Relaxed point defects in Ba4Sn3O10 (Cmce)

Each is one defect in a periodic cell, named by the atoms that it adds and removes. Nearby atoms may have rearranged, and its site needn't be the most stable one. Unless it was free, the lattice is the bulk crystal's, which may come from another functional.

K in place of one Ba atom (Ba23KO60Sn18, charge +1), loosely relaxed in r2SCAN:
102
Lattice="-8.9747 -6.7122 0 8.9747 -6.7122 0 0 0 13.8413" pbc="T T T"
Sn 2.973 -6.722 0.048
O -1.67 -8.261 0.484
O 1.659 -8.28 0.517
O -4.39 -8.191 0.527
O -1.347 -1.541 0.451
O 1.364 -1.529 0.49
O 4.409 -8.104 0.551
Ba -0.047 -10.243 1.161
Ba -2.966 -3.549 1.488
Ba 2.962 -3.527 1.587
Ba -0.049 -6.172 1.742
O 3.362 -10.529 1.893
Ba 6.033 -6.295 1.944
O -0.032 -13.026 1.961
Ba -6.019 -6.288 1.959
O -2.909 -6.349 2.018
Sn 3.028 -8.621 2.129
Sn -3.007 -8.541 2.13
O 2.787 -6.435 2.128
Sn -0.015 -1.786 2.142
O -3.101 -10.505 2.26
O 0.031 -3.761 2.269
O -1.619 -1.613 3.341
O 1.458 -9.191 3.404
O 1.496 -1.538 3.436
O -1.451 -8.471 3.459
O -4.448 -8.222 3.498
O 4.33 -8.259 3.609
Sn 0.156 -8.36 4.575
O 2.989 -3.712 4.679
Sn 5.98 -8.49 4.775
Sn -6.007 -8.446 4.772
O -0.004 -6.334 4.787
O -3.054 -3.754 4.778
K 0.001 -13.012 4.926
O -5.942 -6.255 4.89
Ba -3.02 -6.256 4.923
O 5.953 -6.286 4.879
Ba 3.114 -6.196 4.983
Ba -3.21 -10.277 5.271
Ba 0.023 -3.45 5.326
Ba 3.193 -10.23 5.516
O -0.813 -9.457 6.022
O 1.454 -8.095 6.203
O -4.623 -8.162 6.418
O -1.61 -1.49 6.374
O 1.634 -1.468 6.414
O -1.43 -8.193 6.55
O 4.657 -8.158 6.465
Sn -6.01 -6.674 6.912
Sn 0.121 -6.687 6.887
Sn 6.053 -6.684 6.913
O 1.67 -11.836 7.424
O -1.32 -5.312 7.363
O 1.402 -5.166 7.381
O 4.63 -5.206 7.424
O -1.622 -11.905 7.471
O -4.589 -5.22 7.451
Ba -2.942 -3.132 8.487
Ba 3.014 -3.122 8.495
Ba 0.012 -9.921 8.601
Ba 0.015 -0.406 8.811
O -6.018 -7.085 8.942
Ba -3.031 -7.13 8.875
O 0.129 -7.147 8.882
Ba 3.076 -7.109 8.906
O 6.014 -7.102 8.951
Sn 0.024 -4.904 9.033
O 3.051 -9.605 9.143
Sn -5.953 -4.862 9.064
Sn 5.973 -4.884 9.062
O -0.05 -2.942 9.117
O -3.065 -9.628 9.221
O 1.486 -11.784 10.346
O -1.493 -5.247 10.309
O -1.472 -11.787 10.355
O -4.487 -5.166 10.397
O 1.501 -5.152 10.371
O 4.514 -5.189 10.432
O -2.899 -2.963 11.589
O 2.979 -2.949 11.595
Sn 0.007 -11.644 11.688
Sn -2.953 -4.932 11.671
Sn 2.981 -4.917 11.724
O 0.023 -0.421 11.75
O 0.009 -9.674 11.815
O -2.982 -7.161 11.792
Ba -5.978 -7.144 11.85
Ba 0.019 -7.149 11.809
Ba 5.98 -7.153 11.878
O 2.985 -7.122 11.851
Ba -3.029 -9.895 12.208
Ba 0.007 -3.157 12.216
Ba 3.028 -9.914 12.329
O -1.382 -12.005 13.282
O 1.376 -11.988 13.297
O -1.588 -5.288 13.305
O -4.308 -5.236 13.279
O 1.583 -5.261 13.356
O 4.295 -5.197 13.394
Sn -3.01 -6.748 13.816
Sn 0.007 -0.061 13.791

K in place of one Ba atom (Ba23KO60Sn18, atomic moments summing to 0.9 μB), loosely relaxed in r2SCAN:
102
Lattice="-8.9747 -6.7122 0 8.9747 -6.7122 0 0 0 13.8413" pbc="T T T"
Sn 0.004 -13.401 0.004
Sn -3.008 -6.713 0.001
Sn 3.004 -6.7 0.004
O -4.368 -8.199 0.532
O -1.655 -8.208 0.5
O 1.662 -8.203 0.528
O 4.378 -8.173 0.502
O -1.363 -1.491 0.513
O 1.356 -1.511 0.479
K 0.003 -10.259 1.498
Ba -2.98 -3.549 1.574
Ba 2.991 -3.545 1.59
O 0.024 -13.063 2.029
Ba -6.004 -6.287 1.958
O -2.974 -6.313 2.034
Ba 0.003 -6.332 1.958
O 2.981 -6.31 2.045
Ba 6.034 -6.276 1.961
Sn -2.959 -8.537 2.131
Sn 2.997 -8.533 2.133
Sn 0.013 -1.827 2.125
O 3.249 -10.496 2.24
O -3.194 -10.49 2.348
O -0.017 -3.8 2.259
O 4.562 -8.231 3.395
O 1.545 -1.582 3.417
O -1.491 -8.276 3.476
O -4.462 -8.232 3.468
O -1.436 -1.546 3.504
O 1.601 -8.343 3.562
O 3.003 -3.792 4.649
O -2.973 -3.78 4.661
Sn -5.973 -8.539 4.777
Sn 0.012 -8.536 4.787
Sn 6.006 -8.525 4.778
Ba 0.016 -13.002 4.937
O -0.032 -10.493 4.905
O -5.974 -6.309 4.889
O 0.031 -6.311 4.872
O 5.998 -6.303 4.896
Ba -2.987 -6.29 4.957
Ba 3.01 -6.297 4.955
Ba -0.004 -3.549 5.309
Ba -2.958 -10.262 5.371
Ba 2.983 -10.243 5.429
O -4.619 -8.218 6.404
O -1.373 -8.159 6.412
O 1.364 -8.183 6.439
O 4.624 -8.209 6.379
O -1.63 -1.497 6.422
O 1.634 -1.504 6.387
Sn -5.977 -6.723 6.92
Sn 0.003 -6.69 6.914
Sn 5.98 -6.716 6.925
O 1.64 -11.944 7.411
O -4.61 -5.234 7.436
O -1.354 -5.183 7.411
O 1.361 -5.191 7.441
O 4.613 -5.223 7.427
O -1.638 -11.937 7.456
Ba 0.005 -9.875 8.458
Ba -2.996 -3.157 8.52
Ba 2.993 -3.164 8.521
O -5.986 -7.135 8.941
Ba -2.984 -7.13 8.877
O -0.012 -7.103 8.941
Ba 2.971 -7.125 8.892
O 5.961 -7.135 8.944
Ba -0.016 -0.409 8.887
O 2.992 -9.646 9.069
Sn -5.993 -4.906 9.053
Sn -0.012 -4.884 9.06
Sn 5.969 -4.899 9.063
O -3.013 -9.642 9.171
O -0.019 -2.919 9.216
O 1.446 -11.882 10.321
O -1.542 -5.171 10.346
O -1.536 -11.887 10.404
O -4.534 -5.151 10.41
O 1.461 -5.169 10.404
O 4.456 -5.169 10.362
O 0 -9.634 11.521
O 2.986 -2.923 11.55
O -3.002 -2.925 11.593
Sn -0.01 -11.601 11.69
Sn -3.006 -4.896 11.698
Sn 2.978 -4.89 11.7
O -3.011 -7.118 11.814
O 2.98 -7.115 11.821
O -0.006 -0.413 11.814
Ba -5.999 -7.128 11.863
Ba -0.005 -7.134 11.872
Ba 5.975 -7.124 11.883
Ba -2.979 -9.87 12.245
Ba 2.981 -9.872 12.326
Ba -0.011 -3.148 12.251
O -1.374 -11.943 13.302
O 1.385 -11.948 13.271
O -4.361 -5.213 13.336
O -1.639 -5.224 13.316
O 1.632 -5.21 13.34
O 4.353 -5.195 13.321

K in place of one Ba atom (Ba23KO60Sn18, charge +3), loosely relaxed in r2SCAN:
102
Lattice="-8.9747 -6.7122 0 8.9747 -6.7122 0 0 0 13.8413" pbc="T T T"
O -4.4 -8.19 0.474
O -1.696 -8.212 0.478
O 1.7 -8.21 0.47
O 4.402 -8.196 0.474
O -1.323 -1.447 0.718
O 1.326 -1.449 0.716
K 0.005 -10.142 1.031
Ba -3.037 -3.585 1.566
Ba 3.036 -3.589 1.558
Ba 0.002 -6.38 1.875
Ba -5.939 -6.263 1.949
O -3.013 -6.329 2.01
O 3.019 -6.331 2.005
Ba 5.942 -6.26 1.954
Sn -3.008 -8.545 2.099
Sn 3.007 -8.545 2.096
Sn 0.002 -2.025 2.234
O -3.28 -10.491 2.3
O 3.263 -10.493 2.305
O 0.006 -3.935 2.442
O -4.531 -8.217 3.414
O 4.528 -8.225 3.417
O -0.062 -11.105 3.471
O -1.562 -8.337 3.473
O 1.546 -8.324 3.454
O -1.412 -1.333 3.466
O 1.411 -1.326 3.466
O -2.913 -3.736 4.584
O 2.907 -3.735 4.582
Sn -6.023 -8.481 4.748
Sn 6.022 -8.482 4.748
Sn 0 -8.449 4.679
O 0.013 -10.544 4.75
O -5.969 -6.297 4.913
Ba -2.981 -6.281 4.92
O -0.002 -6.335 4.873
Ba 2.984 -6.28 4.915
O 5.971 -6.296 4.911
Ba 0 -13.12 5.226
Ba -3.083 -10.253 5.313
Ba 3.091 -10.252 5.321
Ba 0.001 -3.625 5.421
O -1.335 -8.309 6.337
O 1.34 -8.307 6.329
O -4.61 -8.214 6.382
O 4.613 -8.211 6.383
O -1.655 -1.52 6.426
O 1.657 -1.521 6.427
Sn 0.003 -6.805 6.903
Sn -5.947 -6.724 6.933
Sn 5.95 -6.721 6.932
O -1.615 -11.965 7.444
O 1.621 -11.967 7.446
O -1.363 -5.302 7.389
O 1.367 -5.3 7.386
O -4.631 -5.186 7.433
O 4.637 -5.182 7.434
Ba 0.003 -9.905 8.523
Ba -2.97 -3.185 8.483
Ba 2.976 -3.185 8.482
O 0.005 -7.182 8.927
Ba -2.993 -7.146 8.87
Ba 3 -7.145 8.869
Ba 0.003 -0.469 8.922
O -5.945 -7.124 8.954
O 5.955 -7.122 8.952
Sn 0.003 -4.975 9
Sn -5.998 -4.896 9.057
Sn 6.005 -4.894 9.056
O -0.001 -3.001 9.089
O -2.891 -9.643 9.239
O 2.898 -9.644 9.231
O -1.493 -11.916 10.412
O 1.502 -11.918 10.415
O -1.478 -5.197 10.353
O 1.485 -5.189 10.352
O -4.48 -5.118 10.356
O 4.487 -5.123 10.356
O -2.904 -2.94 11.547
O 2.92 -2.94 11.551
Sn 0.003 -11.652 11.714
O 0.003 -9.695 11.738
Sn -2.98 -4.907 11.675
Sn 2.988 -4.908 11.675
O 0.001 -0.593 11.723
Ba -5.921 -7.149 11.807
O -3.016 -7.116 11.78
O 3.022 -7.119 11.776
Ba 5.928 -7.148 11.805
Ba 0.005 -7.163 11.856
Ba 0.004 -3.289 12.044
Ba -2.978 -9.881 12.227
Ba 2.982 -9.881 12.224
O -1.351 -12.131 13.344
O 1.356 -12.132 13.345
O -4.348 -5.189 13.299
O -1.629 -5.242 13.309
O 1.636 -5.241 13.307
O 4.357 -5.193 13.297
Sn 0.002 -0.206 13.673
Sn -3.023 -6.715 13.812
Sn 3.03 -6.716 13.806

K in place of one Ba atom (Ba23KO60Sn18, charge +2, atomic moments summing to 0.8 μB), loosely relaxed in r2SCAN:
102
Lattice="-8.9747 -6.7122 0 8.9747 -6.7122 0 0 0 13.8413" pbc="T T T"
O -4.398 -8.196 0.472
O -1.69 -8.221 0.47
O 1.697 -8.219 0.463
O 4.401 -8.196 0.473
O -1.323 -1.46 0.719
O 1.326 -1.462 0.718
K 0.006 -10.139 0.995
Ba -3.051 -3.593 1.564
Ba 3.052 -3.594 1.562
Ba 0.001 -6.384 1.84
Ba -5.924 -6.273 1.937
Ba 5.929 -6.27 1.942
O -2.996 -6.324 2.006
O 2.999 -6.326 2.001
Sn -3.009 -8.557 2.096
Sn 3.01 -8.56 2.096
Sn 0.002 -2.03 2.237
O -3.227 -10.505 2.277
O 3.225 -10.508 2.275
O 0.007 -3.939 2.452
O 1.532 -8.354 3.447
O -4.518 -8.207 3.424
O 4.513 -8.209 3.429
O -0.064 -11.077 3.476
O -1.548 -8.354 3.464
O -1.407 -1.321 3.466
O 1.405 -1.313 3.467
O -2.911 -3.729 4.595
O 2.908 -3.727 4.594
O -0.004 -10.56 4.719
Sn -6.017 -8.471 4.74
Sn 6.017 -8.472 4.741
Sn -0.001 -8.408 4.681
O -5.985 -6.279 4.919
Ba -2.989 -6.276 4.906
O 0 -6.315 4.875
Ba 2.99 -6.275 4.902
O 5.987 -6.28 4.92
Ba 0 -13.153 5.251
Ba -3.12 -10.243 5.315
Ba 3.123 -10.244 5.313
Ba 0.002 -3.621 5.437
O -1.337 -8.307 6.32
O 1.343 -8.306 6.312
O -4.612 -8.201 6.381
O 4.614 -8.201 6.383
O -1.654 -1.518 6.426
O 1.656 -1.516 6.427
Sn 0.003 -6.81 6.911
Sn -5.95 -6.713 6.934
Sn 5.953 -6.713 6.935
O -1.609 -11.961 7.45
O -1.359 -5.306 7.394
O 1.365 -5.306 7.391
O -4.635 -5.171 7.434
O 4.64 -5.171 7.435
O 1.613 -11.96 7.451
Ba 0.002 -9.905 8.533
Ba -2.963 -3.18 8.499
Ba 2.969 -3.179 8.495
O 0.006 -7.189 8.927
Ba -3.003 -7.139 8.879
Ba 3.01 -7.14 8.881
Ba 0.003 -0.463 8.934
O -5.951 -7.122 8.951
O 5.957 -7.122 8.952
Sn 0.004 -4.964 9.01
Sn -5.999 -4.885 9.064
Sn 6.006 -4.885 9.063
O 0.002 -2.992 9.076
O -2.883 -9.637 9.238
O 2.89 -9.637 9.236
O 1.489 -5.197 10.349
O -1.491 -11.926 10.417
O 1.5 -11.926 10.421
O -1.478 -5.202 10.352
O -4.479 -5.12 10.358
O 4.487 -5.12 10.359
O -2.894 -2.938 11.556
O 2.904 -2.939 11.554
Sn 0.003 -11.656 11.716
O 0.003 -9.7 11.746
Sn -2.979 -4.904 11.676
Sn 2.988 -4.905 11.678
O 0.001 -0.61 11.722
Ba -5.911 -7.151 11.803
Ba 0.007 -7.163 11.849
Ba 5.917 -7.15 11.802
O -3.015 -7.123 11.783
O 3.024 -7.124 11.778
Ba 0.003 -3.301 12.043
Ba -2.982 -9.883 12.24
Ba 2.99 -9.883 12.237
O -1.348 -12.147 13.343
O 1.354 -12.148 13.343
O -4.342 -5.196 13.304
O -1.622 -5.247 13.303
O 1.626 -5.244 13.301
O 4.351 -5.195 13.305
Sn 0.002 -0.223 13.671
Sn -3.011 -6.723 13.815
Sn 3.017 -6.72 13.808

K in place of one Ba atom (Ba47KO120Sn36, charge -1), relaxed in r2SCAN:
204
Lattice="5.9831 -13.4245 0 5.9831 0 -13.8413 14.9578 6.7122 0" pbc="T T T"
Sn 8.966 -6.712 -13.822
Sn 14.967 -6.713 -13.824
Sn 20.944 -6.714 -13.839
Sn 5.983 0 -13.838
Sn 11.963 -0.004 -13.838
Sn 17.947 -0.002 -13.836
O 10.309 -8.206 -13.318
O 13.622 -8.206 -13.319
O 16.336 -8.201 -13.318
O 19.585 -8.215 -13.326
O 22.306 -8.212 -13.326
O 7.346 -1.523 -13.342
O 10.603 -1.505 -13.326
O 13.324 -1.509 -13.326
O 16.582 -1.499 -13.322
O 19.303 -1.503 -13.32
O 22.552 -1.488 -13.319
O 19.58 5.188 -13.343
K 11.965 -10.269 -12.352
Ba 17.929 -10.269 -12.235
Ba 8.976 -3.558 -12.24
Ba 14.949 -3.565 -12.237
Ba 20.96 -3.559 -12.227
Ba 17.951 3.164 -12.247
Ba 11.966 -6.351 -11.86
Ba 17.948 -6.302 -11.868
Ba 23.968 -6.276 -11.881
Ba 8.94 0.434 -11.883
Ba 14.949 0.416 -11.872
Ba 20.942 0.407 -11.865
O 8.982 -6.299 -11.802
O 14.95 -6.299 -11.803
O 20.938 -6.303 -11.819
O 5.983 0.35 -11.815
O 11.971 0.403 -11.819
O 17.942 0.413 -11.816
Sn 8.981 -8.56 -11.694
Sn 14.949 -8.56 -11.695
Sn 20.944 -8.53 -11.7
Sn 5.984 -1.828 -11.711
Sn 11.961 -1.829 -11.703
Sn 17.943 -1.822 -11.696
O 11.966 -3.801 -11.571
O 17.928 -3.788 -11.554
O 14.974 2.926 -11.56
O 20.942 2.916 -11.563
O 15.152 -10.51 -11.531
O 23.731 -3.797 -11.529
O 19.453 -8.25 -10.375
O 16.46 -8.214 -10.379
O 7.481 -1.566 -10.379
O 10.469 -1.543 -10.382
O 13.455 -1.547 -10.379
O 16.446 -1.531 -10.379
O 19.434 -1.536 -10.373
O 22.427 -1.499 -10.378
O 19.443 5.145 -10.382
O 16.458 5.179 -10.382
O 10.43 -8.296 -10.323
O 13.502 -8.292 -10.324
O 8.989 -3.792 -9.181
O 14.955 -3.787 -9.193
O 20.917 -3.78 -9.178
O 11.99 2.931 -9.175
O 17.936 2.92 -9.184
Sn 17.949 -8.525 -9.063
Sn 8.975 -1.823 -9.061
Sn 14.952 -1.82 -9.06
Sn 20.94 -1.811 -9.06
Sn 17.949 4.89 -9.062
Sn 11.967 -8.546 -9.05
O 11.965 -6.305 -8.956
O 11.972 -10.5 -8.925
Ba 8.972 -6.307 -8.893
Ba 14.961 -6.305 -8.896
O 17.961 -6.291 -8.935
Ba 20.949 -6.292 -8.892
O 23.942 -6.305 -8.937
Ba 5.982 0.416 -8.913
O 8.968 0.406 -8.937
Ba 11.956 0.418 -8.9
O 14.948 0.412 -8.94
Ba 17.947 0.414 -8.885
O 20.927 0.421 -8.93
Ba 8.986 -10.262 -8.502
Ba 14.945 -10.263 -8.507
Ba 5.982 -3.552 -8.518
Ba 11.963 -3.561 -8.524
Ba 17.956 -3.553 -8.508
Ba 14.95 3.161 -8.512
O 7.34 -8.21 -7.431
O 10.598 -8.179 -7.414
O 13.338 -8.176 -7.414
O 16.592 -8.21 -7.433
O 19.315 -8.207 -7.435
O 4.355 -1.51 -7.434
O 7.614 -1.508 -7.431
O 10.34 -1.503 -7.437
O 13.589 -1.5 -7.436
O 16.314 -1.501 -7.436
O 19.574 -1.495 -7.431
O 16.587 5.208 -7.437
Sn 11.966 -6.694 -6.925
Sn 17.954 -6.711 -6.918
Sn 2.995 -0.011 -6.916
Sn 8.975 -0.01 -6.916
Sn 14.951 -0.004 -6.919
Sn 20.936 -0.002 -6.912
O 10.335 -11.944 -6.388
O 7.342 -5.217 -6.396
O 10.607 -5.195 -6.401
O 13.324 -5.193 -6.404
O 16.589 -5.215 -6.402
O 19.31 -5.211 -6.401
O 22.573 -5.225 -6.407
O 7.619 1.481 -6.387
O 10.338 1.488 -6.401
O 13.594 1.494 -6.399
O 16.316 1.491 -6.403
O 19.577 1.497 -6.392
Ba 11.965 -9.88 -5.415
Ba 8.974 -3.167 -5.325
Ba 14.959 -3.163 -5.325
Ba 20.945 -3.166 -5.321
Ba 17.949 3.545 -5.324
Ba 11.965 3.551 -5.335
Ba 8.984 -7.138 -4.952
Ba 14.948 -7.135 -4.959
O 5.984 -7.132 -4.893
O 11.967 -7.113 -4.899
O 17.948 -7.131 -4.899
Ba 20.939 -7.135 -4.947
O 2.989 -0.43 -4.896
Ba 5.983 -0.423 -4.947
O 8.983 -0.429 -4.894
Ba 11.966 -0.421 -4.949
O 14.957 -0.42 -4.898
Ba 17.952 -0.423 -4.943
Sn 8.975 -11.615 -4.774
Sn 5.983 -4.903 -4.768
Sn 11.967 -4.892 -4.772
Sn 17.949 -4.896 -4.775
Sn 8.976 1.808 -4.773
Sn 14.956 1.809 -4.774
O 8.972 -9.647 -4.66
O 14.967 -9.648 -4.651
O 14.955 3.777 -4.65
O 5.982 -2.935 -4.634
O 11.965 -2.924 -4.627
O 17.943 -2.928 -4.65
O 7.471 -11.899 -3.473
O 10.471 -11.898 -3.458
O 7.479 -5.185 -3.452
O 10.47 -5.174 -3.454
O 13.465 -5.176 -3.458
O 16.45 -5.181 -3.464
O 19.452 -5.181 -3.472
O 7.485 1.525 -3.452
O 10.472 1.525 -3.457
O 13.462 1.526 -3.456
O 16.454 1.528 -3.459
O 4.491 -5.19 -3.449
O 5.986 -9.652 -2.3
O 11.979 -9.643 -2.265
O 2.996 -2.938 -2.283
O 8.971 -2.933 -2.273
O 14.952 -2.929 -2.277
O 11.959 3.777 -2.283
Sn 8.974 -4.902 -2.133
Sn 14.961 -4.897 -2.139
Sn 20.941 -4.91 -2.14
Sn 5.982 1.816 -2.142
Sn 11.966 1.811 -2.138
Sn 17.948 1.807 -2.135
O 8.981 -7.125 -2.012
Ba 11.964 -7.139 -1.967
O 14.955 -7.13 -2.02
Ba 17.955 -7.136 -1.971
Ba 2.985 -0.427 -1.969
O 5.985 -0.421 -2.018
Ba 8.971 -0.425 -1.963
O 11.964 -0.418 -2.015
Ba 14.963 -0.424 -1.955
O 17.943 -0.414 -2.01
O 14.957 6.274 -2.03
Ba 5.986 -7.146 -1.946
Ba 5.981 -3.168 -1.58
Ba 11.968 -3.165 -1.582
Ba 8.968 3.551 -1.586
Ba 14.959 3.558 -1.577
Ba 8.955 -9.88 -1.546
Ba 17.973 -3.167 -1.543
O 7.364 -11.971 -0.552
O 19.561 -5.258 -0.551
O 4.348 -5.215 -0.509
O 7.617 -5.215 -0.509
O 10.339 -5.209 -0.506
O 13.598 -5.216 -0.515
O 16.321 -5.217 -0.519
O 4.622 1.493 -0.518
O 7.345 1.49 -0.514
O 10.602 1.496 -0.513
O 13.324 1.496 -0.512
O 16.585 1.502 -0.508
